Relaxed structures: Pm-3m K3AuO(110) on R-3m Sb2Te3(0001)

4 cells of K3AuO(110) on 10 of Sb2Te3(0001), with [1-10] along [10-10]; the film is strained by +3.2% and +1.1% in the plane and −1.2% along its normal. The learned potential PET-MAD placed the film on the substrate, for up to three pairs of terminations. DFT then relaxed up to 6 Å on each side of the interface, with the rest of the substrate held and the rest of the film rigid, and the same atoms of each slab alone.

The interface (24 Au, 72 K, 24 O, 60 Sb and 90 Te atoms), relaxed in r2SCAN+rVV10:
270
Lattice="0 7.4168 0 -21.4103 0 0 0 0 64.8" pbc="T T F"
Te -21.406 0 6.63
Te -17.124 0 6.63
Te -12.842 0 6.63
Te -8.559 0 6.63
Te -4.277 0 6.63
Te -19.265 3.709 6.63
Te -14.982 3.709 6.63
Te -10.7 3.709 6.63
Te -6.418 3.709 6.63
Te -2.136 3.709 6.63
Sb -19.265 1.239 8.321
Sb -14.983 1.239 8.321
Sb -10.701 1.239 8.321
Sb -6.419 1.239 8.321
Sb -2.137 1.239 8.321
Sb -21.406 4.948 8.321
Sb -17.124 4.948 8.321
Sb -12.842 4.948 8.321
Sb -8.56 4.948 8.321
Sb -4.278 4.948 8.321
Te -17.126 2.474 10.293
Te -12.844 2.474 10.293
Te -8.562 2.474 10.293
Te -4.28 2.474 10.293
Te 0.002 2.474 10.293
Te -19.267 6.183 10.293
Te -14.985 6.183 10.293
Te -10.703 6.183 10.293
Te -6.421 6.183 10.293
Te -2.139 6.183 10.293
Sb -17.128 0 12.261
Sb -12.846 0 12.261
Sb -8.564 0 12.261
Sb -4.282 0 12.261
Sb 0 0 12.261
Sb -19.269 3.708 12.261
Sb -14.987 3.708 12.261
Sb -10.705 3.708 12.261
Sb -6.423 3.708 12.261
Sb -2.141 3.708 12.261
Te -19.269 1.236 13.962
Te -14.987 1.236 13.962
Te -10.705 1.236 13.962
Te -6.423 1.236 13.962
Te -2.141 1.236 13.962
Te -17.128 4.944 13.962
Te -12.846 4.944 13.962
Te -8.564 4.944 13.962
Te -4.282 4.944 13.962
Te 0 4.944 13.962
Te -17.128 2.472 16.991
Te -12.846 2.472 16.991
Te -8.564 2.472 16.991
Te -4.282 2.472 16.991
Te 0 2.472 16.991
Te -19.269 6.181 16.991
Te -14.987 6.181 16.991
Te -10.705 6.181 16.991
Te -6.423 6.181 16.991
Te -2.141 6.181 16.991
Sb -17.128 0 18.692
Sb -12.846 0 18.692
Sb -8.564 0 18.692
Sb -4.282 0 18.692
Sb 0 0 18.692
Sb -19.269 3.708 18.692
Sb -14.987 3.708 18.692
Sb -10.705 3.708 18.692
Sb -6.423 3.708 18.692
Sb -2.141 3.708 18.692
Te -19.269 1.236 20.666
Te -14.987 1.236 20.666
Te -10.705 1.236 20.666
Te -6.423 1.236 20.666
Te -2.141 1.236 20.666
Te -17.128 4.944 20.666
Te -12.846 4.944 20.666
Te -8.564 4.944 20.666
Te -4.282 4.944 20.666
Te 0 4.944 20.666
Sb -17.128 2.472 22.64
Sb -12.846 2.472 22.64
Sb -8.564 2.472 22.64
Sb -4.282 2.472 22.64
Sb 0 2.472 22.64
Sb -19.269 6.181 22.64
Sb -14.987 6.181 22.64
Sb -10.705 6.181 22.64
Sb -6.423 6.181 22.64
Sb -2.141 6.181 22.64
Te -17.128 0 24.341
Te -12.846 0 24.341
Te -8.564 0 24.341
Te -4.282 0 24.341
Te 0 0 24.341
Te -19.269 3.708 24.341
Te -14.987 3.708 24.341
Te -10.705 3.708 24.341
Te -6.423 3.708 24.341
Te -2.141 3.708 24.341
Te -19.269 1.236 27.37
Te -14.987 1.236 27.37
Te -10.705 1.236 27.37
Te -6.423 1.236 27.37
Te -2.141 1.236 27.37
Te -17.128 4.944 27.37
Te -12.846 4.944 27.37
Te -8.564 4.944 27.37
Te -4.282 4.944 27.37
Te 0 4.944 27.37
Sb -17.128 2.472 29.071
Sb -12.846 2.472 29.071
Sb -8.564 2.472 29.071
Sb -4.282 2.472 29.071
Sb 0 2.472 29.071
Sb -19.269 6.181 29.071
Sb -14.987 6.181 29.071
Sb -10.705 6.181 29.071
Sb -6.423 6.181 29.071
Sb -2.141 6.181 29.071
Te -19.272 3.713 31.047
Te -2.142 3.713 31.024
Te -4.276 0.007 31.061
Te -0.005 0.011 31.054
Te -14.988 3.698 31.101
Te -10.706 3.691 31.11
Te -6.422 3.71 31.064
Te -17.141 7.412 31.076
Te -12.848 7.393 31.085
Te -8.555 7.404 31.082
Sb -14.994 1.198 32.998
Sb -10.704 1.184 33.008
Sb -19.287 1.276 32.992
Sb -6.411 1.25 32.991
Sb -2.137 1.31 33.006
Sb -17.152 4.911 33.022
Sb -12.849 4.865 33.048
Sb -8.551 4.891 33.032
Sb -4.259 4.958 33.003
Sb -0.019 4.972 32.996
Te -17.136 2.434 34.723
Te -12.849 2.383 34.726
Te -8.561 2.412 34.722
Te -4.272 2.494 34.745
Te -19.338 6.236 34.678
Te -15.045 6.159 34.733
Te -6.351 6.213 34.689
Te -2.129 6.268 34.675
Te -0.008 2.511 34.753
Te -10.672 6.141 34.755
K -12.977 4.751 37.311
K -2.307 4.348 37.428
K -18.265 4.512 37.407
K -7.791 4.624 37.375
K -21.034 7.003 38.189
K -4.976 7.02 38.239
K -15.685 7.134 38.348
K -10.34 7.167 38.397
O -2.299 6.536 38.686
O -18.351 6.613 38.733
O -13.008 6.712 38.787
O -7.671 6.663 38.762
Au -20.999 3.226 38.964
Au -15.629 3.309 38.98
Au -10.38 3.331 38.986
Au -5.034 3.267 38.954
K -18.381 1.329 40.219
K -2.287 1.272 40.212
K -13.014 1.423 40.216
K -7.641 1.391 40.197
K -18.369 5.071 40.725
K -13.018 5.1 40.723
K -7.637 5.103 40.739
K -2.308 5.053 40.72
K -21.039 2.949 42.296
K -4.976 2.938 42.288
O -18.364 2.981 42.311
K -15.688 2.96 42.304
O -13.01 3.002 42.329
K -10.33 2.969 42.304
O -7.654 2.993 42.316
O -2.303 2.965 42.293
Au -21.051 6.73 42.43
Au -15.703 6.75 42.428
Au -4.962 6.739 42.432
Au -10.33 6.754 42.426
K -18.362 1.133 44.108
K -13.01 1.133 44.108
K -7.657 1.133 44.108
K -2.304 1.133 44.108
K -18.362 4.842 44.108
K -13.01 4.842 44.108
K -7.657 4.842 44.108
K -2.304 4.842 44.108
Au -21.038 2.988 45.92
Au -15.686 2.988 45.92
Au -10.333 2.988 45.92
Au -4.981 2.988 45.92
K -21.038 6.696 45.92
O -18.362 6.696 45.92
K -15.686 6.696 45.92
O -13.01 6.696 45.92
K -10.333 6.696 45.92
O -7.657 6.696 45.92
K -4.981 6.696 45.92
O -2.304 6.696 45.92
K -18.362 1.133 47.731
K -13.01 1.133 47.731
K -7.657 1.133 47.731
K -2.304 1.133 47.731
K -18.362 4.842 47.731
K -13.01 4.842 47.731
K -7.657 4.842 47.731
K -2.304 4.842 47.731
K -21.038 2.988 49.543
O -18.362 2.988 49.543
K -15.686 2.988 49.543
O -13.01 2.988 49.543
K -10.333 2.988 49.543
O -7.657 2.988 49.543
K -4.981 2.988 49.543
O -2.304 2.988 49.543
Au -21.038 6.696 49.543
Au -15.686 6.696 49.543
Au -10.333 6.696 49.543
Au -4.981 6.696 49.543
K -18.362 1.133 51.354
K -13.01 1.133 51.354
K -7.657 1.133 51.354
K -2.304 1.133 51.354
K -18.362 4.842 51.354
K -13.01 4.842 51.354
K -7.657 4.842 51.354
K -2.304 4.842 51.354
Au -21.038 2.988 53.166
Au -15.686 2.988 53.166
Au -10.333 2.988 53.166
Au -4.981 2.988 53.166
K -21.038 6.696 53.166
O -18.362 6.696 53.166
K -15.686 6.696 53.166
O -13.01 6.696 53.166
K -10.333 6.696 53.166
O -7.657 6.696 53.166
K -4.981 6.696 53.166
O -2.304 6.696 53.166
K -18.364 1.336 54.744
K -13.011 1.336 54.744
K -7.659 1.336 54.744
K -2.306 1.336 54.744
K -18.367 5.038 55.198
K -13.014 5.038 55.198
K -7.662 5.038 55.198
K -2.309 5.038 55.198
Au -21.045 6.971 56.596
Au -15.693 6.971 56.596
Au -10.34 6.971 56.596
Au -4.988 6.971 56.596
O -18.366 2.927 56.766
O -13.014 2.927 56.766
O -7.661 2.927 56.766
O -2.309 2.927 56.766
K -21.037 3.316 56.773
K -15.684 3.316 56.773
K -10.332 3.316 56.773
K -4.979 3.316 56.773
K -18.369 0.949 58.16
K -13.016 0.949 58.16
K -7.663 0.949 58.16
K -2.311 0.949 58.16

The strained slab of Pm-3m K3AuO(110) alone (24 Au, 72 K and 24 O atoms), relaxed in r2SCAN+rVV10:
120
Lattice="0 7.4168 0 -21.4103 0 0 0 0 34.56" pbc="T T F"
K -18.376 4.646 6.896
K -13.025 4.656 6.893
K -7.672 4.665 6.886
K -2.32 4.658 6.896
O -18.373 6.623 8.268
O -13.022 6.629 8.269
O -7.666 6.633 8.269
O -2.314 6.632 8.271
K -21.047 7.023 8.252
K -15.699 7.024 8.252
K -10.345 7.018 8.264
K -4.99 7.028 8.262
Au -15.699 3.317 8.45
Au -10.346 3.329 8.446
Au -4.997 3.328 8.45
Au -21.052 3.32 8.45
K -18.372 1.369 9.775
K -13.024 1.385 9.761
K -7.675 1.39 9.757
K -2.314 1.392 9.755
K -18.369 5.103 10.317
K -13.017 5.112 10.319
K -7.646 5.109 10.315
K -2.303 5.116 10.322
O -18.367 2.988 11.831
O -13.015 2.99 11.829
O -7.661 2.99 11.829
O -2.308 2.99 11.829
K -21.043 2.963 11.882
K -15.69 2.968 11.882
K -10.337 2.972 11.877
K -4.984 2.964 11.881
Au -21.037 6.777 11.905
Au -15.694 6.777 11.902
Au -10.336 6.776 11.902
Au -4.982 6.777 11.906
K -18.364 1.139 13.66
K -13.011 1.139 13.66
K -7.659 1.139 13.66
K -2.306 1.139 13.66
K -18.364 4.848 13.66
K -13.011 4.848 13.66
K -7.659 4.848 13.66
K -2.306 4.848 13.66
Au -21.04 2.994 15.471
Au -15.688 2.994 15.471
Au -10.335 2.994 15.471
Au -4.982 2.994 15.471
K -21.04 6.702 15.471
O -18.364 6.702 15.471
K -15.688 6.702 15.471
O -13.011 6.702 15.471
K -10.335 6.702 15.471
O -7.659 6.702 15.471
K -4.982 6.702 15.471
O -2.306 6.702 15.471
K -18.364 1.139 17.283
K -13.011 1.139 17.283
K -7.659 1.139 17.283
K -2.306 1.139 17.283
K -18.364 4.848 17.283
K -13.011 4.848 17.283
K -7.659 4.848 17.283
K -2.306 4.848 17.283
K -21.04 2.994 19.094
O -18.364 2.994 19.094
K -15.688 2.994 19.094
O -13.011 2.994 19.094
K -10.335 2.994 19.094
O -7.659 2.994 19.094
K -4.982 2.994 19.094
O -2.306 2.994 19.094
Au -21.04 6.702 19.094
Au -15.688 6.702 19.094
Au -10.335 6.702 19.094
Au -4.982 6.702 19.094
K -18.364 1.139 20.906
K -13.011 1.139 20.906
K -7.659 1.139 20.906
K -2.306 1.139 20.906
K -18.364 4.848 20.906
K -13.011 4.848 20.906
K -7.659 4.848 20.906
K -2.306 4.848 20.906
Au -21.04 2.994 22.717
Au -15.688 2.994 22.717
Au -10.335 2.994 22.717
Au -4.982 2.994 22.717
K -21.04 6.702 22.717
O -18.364 6.702 22.717
K -15.688 6.702 22.717
O -13.011 6.702 22.717
K -10.335 6.702 22.717
O -7.659 6.702 22.717
K -4.982 6.702 22.717
O -2.306 6.702 22.717
K -18.366 1.342 24.295
K -13.013 1.342 24.295
K -7.66 1.342 24.295
K -2.308 1.342 24.295
K -18.369 5.044 24.75
K -13.016 5.044 24.75
K -7.663 5.044 24.75
K -2.311 5.044 24.75
Au -21.047 6.977 26.148
Au -15.694 6.977 26.148
Au -10.342 6.977 26.148
Au -4.989 6.977 26.148
O -18.368 2.933 26.317
O -13.015 2.933 26.317
O -7.663 2.933 26.317
O -2.31 2.933 26.317
K -21.038 3.321 26.325
K -15.686 3.321 26.325
K -10.333 3.321 26.325
K -4.981 3.321 26.325
K -18.37 0.955 27.712
K -13.018 0.955 27.712
K -7.665 0.955 27.712
K -2.313 0.955 27.712
